Relaxed surfaces of TaGaSi (Fdd2)

Miller indices refer to the conventional cell with roughly a = 8.8 Å, b = 4.9 Å, c = 8.4 Å. A slab's termination, or an adsorbate's site, needn't be the most stable one. Unless it was free, the lattice is the bulk crystal's, which may come from another functional.

A (110) slab (8 Ga, 8 Si and 8 Ta atoms), relaxed in RPBE:
24
Lattice="5.1043 0 0 0 8.5384 0 0 0 21.4742" pbc="T T F"
Ga 4.616 5.969 7.226
Ga 2.569 7.906 7.249
Si 5.084 2.742 7.544
Ta 0.038 0.139 7.626
Ta 2.547 2.074 7.633
Si 1.953 4.615 7.589
Ta 1.259 6.402 9.423
Ta 3.872 4.317 9.476
Si 3.802 7.163 9.519
Si 1.431 0.711 9.732
Ga 3.961 1.394 9.796
Ga 1.308 3.441 9.824
Si 5.046 4.981 11.743
Ga 2.516 5.664 11.678
Ga 0.064 7.711 11.651
Ta 2.605 0.048 11.999
Si 2.675 2.894 11.955
Ta 0.113 2.133 12.051
Ta 1.335 4.409 13.848
Ta 3.929 6.343 13.841
Si 4.523 0.346 13.885
Si 1.392 7.011 13.93
Ga 1.861 1.7 14.248
Ga 3.908 3.637 14.226

A (110) slab with H added as an adsorbate (16 Ga, 1 H, 16 Si and 16 Ta atoms), relaxed in RPBE with the first 24 atoms held:
49
Lattice="5.1043 8.5384 0 -5.1043 8.5384 0 0 0 21.4742" pbc="T T F"
Ga -0.489 5.969 5.976
Ga -2.536 7.906 5.999
Ga 2.569 7.906 5.999
Ga -0.489 14.508 5.976
Si -0.02 2.742 6.294
Si 1.953 4.615 6.339
Si -0.02 11.28 6.294
Si 1.953 13.154 6.339
Ta 0.038 0.139 6.376
Ta 0.038 8.678 6.376
Ta -2.557 10.613 6.383
Ta 2.547 10.613 6.383
Ta -1.233 4.317 8.226
Ta 1.259 6.402 8.173
Ta -1.233 12.855 8.226
Ta 1.259 14.94 8.173
Si -1.302 7.163 8.269
Si 3.802 7.163 8.269
Si -3.674 9.25 8.482
Si 1.431 9.25 8.482
Ga -1.144 9.933 8.546
Ga 3.961 9.933 8.546
Ga 1.308 3.441 8.574
Ga 1.308 11.98 8.574
Ga 0.063 16.184 10.335
Ga 2.524 5.677 10.431
Si -0.029 5.001 10.496
Ga -2.55 5.67 10.463
Ga 0.06 7.761 10.466
Si -0.046 13.5 10.491
Ta 2.647 8.594 10.722
Si -2.439 11.444 10.711
Si 2.651 11.379 10.685
Ta 0.139 2.125 10.789
Ta -2.545 8.625 10.751
Ta 0.075 10.672 10.793
Si 1.492 7.177 12.617
Si 4.86 8.772 12.556
Ta 1.341 12.911 12.583
Ta -1.126 14.864 12.585
Ta 1.296 4.534 12.685
Ta -1.058 6.276 12.696
Si -3.589 6.952 12.74
Si -0.847 8.948 12.74
Ga -1.248 3.475 12.849
Ga 1.591 10.159 13.038
Ga -1.202 12.196 12.988
Ga -3.185 10.342 13.068
H 0.045 5.273 13.973

A (110) slab with H added as an adsorbate (16 Ga, 1 H, 16 Si and 16 Ta atoms), relaxed in RPBE with the first 24 atoms held:
49
Lattice="5.1043 8.5384 0 -5.1043 8.5384 0 0 0 21.4742" pbc="T T F"
Ga -0.489 5.969 5.976
Ga -2.536 7.906 5.999
Ga 2.569 7.906 5.999
Ga -0.489 14.508 5.976
Si -0.02 2.742 6.294
Si 1.953 4.615 6.339
Si -0.02 11.28 6.294
Si 1.953 13.154 6.339
Ta 0.038 0.139 6.376
Ta 0.038 8.678 6.376
Ta -2.557 10.613 6.383
Ta 2.547 10.613 6.383
Ta -1.233 4.317 8.226
Ta 1.259 6.402 8.173
Ta -1.233 12.855 8.226
Ta 1.259 14.94 8.173
Si -1.302 7.163 8.269
Si 3.802 7.163 8.269
Si -3.674 9.25 8.482
Si 1.431 9.25 8.482
Ga -1.144 9.933 8.546
Ga 3.961 9.933 8.546
Ga 1.308 3.441 8.574
Ga 1.308 11.98 8.574
Ga -2.583 5.657 10.426
Ga 2.534 5.685 10.425
Ga 0.078 7.72 10.398
Ga 0.066 16.26 10.417
Si -0.042 4.992 10.509
Si -0.052 13.523 10.494
Ta -2.483 8.558 10.732
Si -2.417 11.445 10.68
Si 2.68 11.442 10.661
Ta 0.115 2.137 10.809
Ta 2.612 8.594 10.751
Ta 0.123 10.687 10.803
Ta -1.197 6.397 12.58
Si -0.597 8.927 12.634
Ta 1.347 12.947 12.59
Ta -1.175 14.885 12.596
Ta 1.323 4.379 12.665
Si -3.735 7.018 12.671
Si 1.384 6.994 12.651
Si 4.466 8.918 12.663
Ga -3.216 10.206 12.934
Ga -1.202 3.661 12.969
Ga 1.885 10.243 12.988
Ga -1.188 12.169 12.965
H 0.334 3.675 14.105

A (110) slab with H added as an adsorbate (16 Ga, 1 H, 16 Si and 16 Ta atoms), relaxed in RPBE with the first 24 atoms held:
49
Lattice="5.1043 8.5384 0 -5.1043 8.5384 0 0 0 21.4742" pbc="T T F"
Ga -0.489 5.969 5.976
Ga -2.536 7.906 5.999
Ga 2.569 7.906 5.999
Ga -0.489 14.508 5.976
Si -0.02 2.742 6.294
Si 1.953 4.615 6.339
Si -0.02 11.28 6.294
Si 1.953 13.154 6.339
Ta 0.038 0.139 6.376
Ta 0.038 8.678 6.376
Ta -2.557 10.613 6.383
Ta 2.547 10.613 6.383
Ta -1.233 4.317 8.226
Ta 1.259 6.402 8.173
Ta -1.233 12.855 8.226
Ta 1.259 14.94 8.173
Si -1.302 7.163 8.269
Si 3.802 7.163 8.269
Si -3.674 9.25 8.482
Si 1.431 9.25 8.482
Ga -1.144 9.933 8.546
Ga 3.961 9.933 8.546
Ga 1.308 3.441 8.574
Ga 1.308 11.98 8.574
Ga 2.549 5.646 10.44
Ga -2.573 5.671 10.427
Ga 0.044 7.723 10.409
Ga 0.052 16.263 10.431
Si -0.049 4.985 10.493
Si -0.033 13.495 10.48
Ta -2.507 8.569 10.724
Ta 2.585 8.573 10.732
Si -2.41 11.435 10.669
Si 2.686 11.449 10.687
Ta 0.13 2.149 10.823
Ta 0.124 10.654 10.808
Ta 1.308 4.327 12.571
Ta -1.157 6.321 12.596
Si -3.718 7.009 12.634
Si 1.415 6.974 12.647
Ta 1.338 12.942 12.59
Si -0.688 8.914 12.673
Si 4.372 8.948 12.658
Ta -1.18 14.898 12.661
Ga -1.222 3.609 13.01
Ga -3.183 10.19 12.961
Ga 1.875 10.223 12.959
Ga -1.198 12.175 12.955
H 2.616 7.02 13.913

A (110) slab (16 Ga, 16 Si and 16 Ta atoms), relaxed in RPBE with the first 24 atoms held:
48
Lattice="5.1043 8.5384 0 -5.1043 8.5384 0 0 0 21.4742" pbc="T T F"
Ga -0.489 5.969 5.976
Ga -2.536 7.906 5.999
Ga 2.569 7.906 5.999
Ga -0.489 14.508 5.976
Si -0.02 2.742 6.294
Si 1.953 4.615 6.339
Si -0.02 11.28 6.294
Si 1.953 13.154 6.339
Ta 0.038 0.139 6.376
Ta 0.038 8.678 6.376
Ta -2.557 10.613 6.383
Ta 2.547 10.613 6.383
Ta -1.233 4.317 8.226
Ta 1.259 6.402 8.173
Ta -1.233 12.855 8.226
Ta 1.259 14.94 8.173
Si -1.302 7.163 8.269
Si 3.802 7.163 8.269
Si -3.674 9.25 8.482
Si 1.431 9.25 8.482
Ga -1.144 9.933 8.546
Ga 3.961 9.933 8.546
Ga 1.308 3.441 8.574
Ga 1.308 11.98 8.574
Ga 0.06 16.196 10.34
Ga -2.58 5.663 10.443
Ga 2.512 5.672 10.427
Si -0.055 5 10.49
Ga 0.066 7.754 10.464
Si -0.056 13.499 10.498
Ta -2.537 8.606 10.743
Si -2.434 11.459 10.699
Ta 0.131 2.142 10.798
Ta 2.636 8.578 10.764
Ta 0.083 10.668 10.784
Si 2.657 11.383 10.757
Ta 1.335 4.435 12.604
Ta -1.151 6.351 12.611
Si 4.807 8.788 12.558
Ta 1.33 12.94 12.607
Ta -1.164 14.879 12.585
Si 1.407 7.06 12.69
Si -0.826 8.968 12.716
Si -3.665 6.973 12.759
Ga -1.204 3.623 12.938
Ga -3.179 10.299 13.028
Ga -1.187 12.189 12.988
Ga 1.602 10.209 13.057

A (110) slab with N added as an adsorbate (16 Ga, 1 N, 16 Si and 16 Ta atoms), relaxed in RPBE with the first 24 atoms held:
49
Lattice="5.1043 8.5384 0 -5.1043 8.5384 0 0 0 21.4742" pbc="T T F"
Ga -0.489 5.969 5.976
Ga -2.536 7.906 5.999
Ga 2.569 7.906 5.999
Ga -0.489 14.508 5.976
Si -0.02 2.742 6.294
Si 1.953 4.615 6.339
Si -0.02 11.28 6.294
Si 1.953 13.154 6.339
Ta 0.038 0.139 6.376
Ta 0.038 8.678 6.376
Ta -2.557 10.613 6.383
Ta 2.547 10.613 6.383
Ta -1.233 4.317 8.226
Ta 1.259 6.402 8.173
Ta -1.233 12.855 8.226
Ta 1.259 14.94 8.173
Si -1.302 7.163 8.269
Si 3.802 7.163 8.269
Si -3.674 9.25 8.482
Si 1.431 9.25 8.482
Ga -1.144 9.933 8.546
Ga 3.961 9.933 8.546
Ga 1.308 3.441 8.574
Ga 1.308 11.98 8.574
Ga 0.062 7.658 10.324
Ga -2.585 5.681 10.442
Ga 2.517 5.669 10.446
Ga 0.07 16.292 10.433
Si -0.044 4.914 10.497
Si -0.051 13.55 10.526
Ta 2.562 8.597 10.738
Si 2.681 11.449 10.692
Ta 0.103 2.109 10.757
Ta -2.446 8.582 10.805
Ta 0.132 10.683 10.786
Si -2.437 11.386 10.763
Ta 1.327 4.384 12.596
Ta -1.195 6.324 12.633
Si -0.263 8.766 12.558
Ta -1.188 14.99 12.595
Si 4.175 9.095 12.716
Ta 1.373 13.067 12.709
Si 1.426 6.954 12.825
Si -3.776 7.356 12.789
Ga -1.111 3.493 12.929
Ga -1.182 12.229 12.91
Ga 1.861 10.35 13.037
Ga -3.492 10.189 13.096
N -2.851 6.062 13.729

A (110) slab with N added as an adsorbate (16 Ga, 1 N, 16 Si and 16 Ta atoms), relaxed in RPBE with the first 24 atoms held:
49
Lattice="5.1043 8.5384 0 -5.1043 8.5384 0 0 0 21.4742" pbc="T T F"
Ga -0.489 5.969 5.976
Ga -2.536 7.906 5.999
Ga 2.569 7.906 5.999
Ga -0.489 14.508 5.976
Si -0.02 2.742 6.294
Si 1.953 4.615 6.339
Si -0.02 11.28 6.294
Si 1.953 13.154 6.339
Ta 0.038 0.139 6.376
Ta 0.038 8.678 6.376
Ta -2.557 10.613 6.383
Ta 2.547 10.613 6.383
Ta -1.233 4.317 8.226
Ta 1.259 6.402 8.173
Ta -1.233 12.855 8.226
Ta 1.259 14.94 8.173
Si -1.302 7.163 8.269
Si 3.802 7.163 8.269
Si -3.674 9.25 8.482
Si 1.431 9.25 8.482
Ga -1.144 9.933 8.546
Ga 3.961 9.933 8.546
Ga 1.308 3.441 8.574
Ga 1.308 11.98 8.574
Ga -2.594 5.648 10.435
Ga 2.526 5.69 10.425
Ga 0.057 16.247 10.418
Si -0.032 4.964 10.464
Ga 0.085 7.721 10.461
Si -0.066 13.513 10.494
Si 2.726 11.483 10.63
Ta -2.502 8.535 10.716
Ta 2.621 8.563 10.725
Si -2.411 11.433 10.705
Ta 0.144 2.111 10.807
Ta 0.158 10.7 10.831
Ta 1.325 4.462 12.572
Ta -1.132 6.382 12.622
Si -3.721 6.94 12.626
Ta 1.316 12.882 12.581
Ta -1.2 14.885 12.602
Si 4.469 8.895 12.674
Si -0.915 9.169 12.703
Si 1.375 7.147 12.796
Ga -1.18 3.655 12.935
Ga 2.047 10.249 12.9
Ga -3.3 10.263 13.024
Ga -1.219 12.172 12.986
N -0.122 7.847 13.633
